Relaxed structures: In0.4375Ga0.5625As/In0.5Al0.5P on In0.375Ga0.625As(001)

Each layer is strained to the substrate's lattice, and an alloy is one quasirandom cell.

A superlattice of the two layers (Al12As24Ga14In22P24), relaxed in r2SCAN:
96
Lattice="8.2222 0 0 0 8.2222 0 0 0 34.1189" pbc="T T T"
Ga 4.15 4.142 0.774
In 8.185 4.146 0.763
Ga 4.151 8.189 0.796
In 8.188 8.187 0.759
As 2.158 4.214 2.183
As 2.143 8.123 2.209
As 6.083 0.004 2.322
As 6.063 4.111 2.297
In 2.1 2.073 3.679
Ga 6.112 2.074 3.694
Ga 2.109 6.152 3.661
Ga 6.12 6.153 3.677
As 0.003 6.087 4.985
As 8.115 2.15 5.098
As 4.114 6.167 5.115
As 4.212 2.053 5.227
Ga 4.137 4.145 6.538
Ga 8.181 4.156 6.516
Ga 4.149 8.186 6.546
In 8.189 8.192 6.544
As 2.166 0.003 7.948
As 2.057 4.115 7.854
As 6.148 4.219 7.969
As 6.058 8.122 8.063
In 2.127 2.084 9.503
In 6.111 2.082 9.507
In 2.115 6.144 9.501
Ga 6.111 6.148 9.501
As 8.118 6.162 10.878
As 0.009 2.057 10.994
As 4.219 6.148 11.086
As 4.12 2.064 11.205
Ga 4.151 4.142 12.536
In 8.186 4.147 12.521
Ga 4.152 8.183 12.534
In 8.189 8.183 12.514
As 2.159 4.215 13.943
As 2.15 8.116 13.956
As 6.065 4.11 14.057
As 6.078 8.221 14.069
In 2.11 2.063 15.431
Ga 6.108 2.063 15.449
Ga 2.114 6.156 15.421
Ga 6.113 6.157 15.437
As 0.005 6.078 16.732
As 8.12 2.141 16.842
As 4.11 6.171 16.887
As 4.213 2.046 16.998
Al 8.189 4.145 18.249
Al 4.138 4.141 18.29
Al 4.141 8.187 18.321
In 8.186 8.184 18.288
P 2.046 4.112 19.479
P 2.159 0 19.614
P 6.17 4.228 19.59
P 6.055 8.112 19.725
In 2.09 2.096 21.049
In 6.134 2.096 21.046
In 2.089 6.126 21.048
Al 6.137 6.131 21.047
P 8.112 6.161 22.366
P 0 2.053 22.481
P 4.227 6.046 22.479
P 4.113 2.164 22.595
Al 4.143 4.141 23.915
In 8.182 4.143 23.914
In 4.146 8.183 23.917
In 8.182 8.182 23.914
P 2.161 4.225 25.238
P 6.052 4.111 25.356
P 2.051 8.113 25.358
P 6.166 -0.001 25.474
In 2.087 2.094 26.671
Al 6.136 2.09 26.681
Al 2.084 6.131 26.658
Al 6.137 6.132 26.671
P 8.221 6.042 27.888
P 8.112 2.172 28.002
P 4.11 6.161 27.983
P 4.223 2.058 28.098
Al 4.138 4.142 29.312
Al 8.187 4.144 29.334
Al 4.14 8.188 29.307
In 8.184 8.184 29.31
P 2.071 4.113 30.534
P 2.167 0.001 30.607
P 6.141 4.225 30.648
P 6.043 8.113 30.722
In 2.122 2.075 32.071
In 6.11 2.074 32.07
In 2.119 6.15 32.071
Al 6.117 6.153 32.072
P 8.117 6.166 33.344
P 0.005 2.056 33.457
P 4.23 6.157 33.556
P 4.119 2.062 33.666
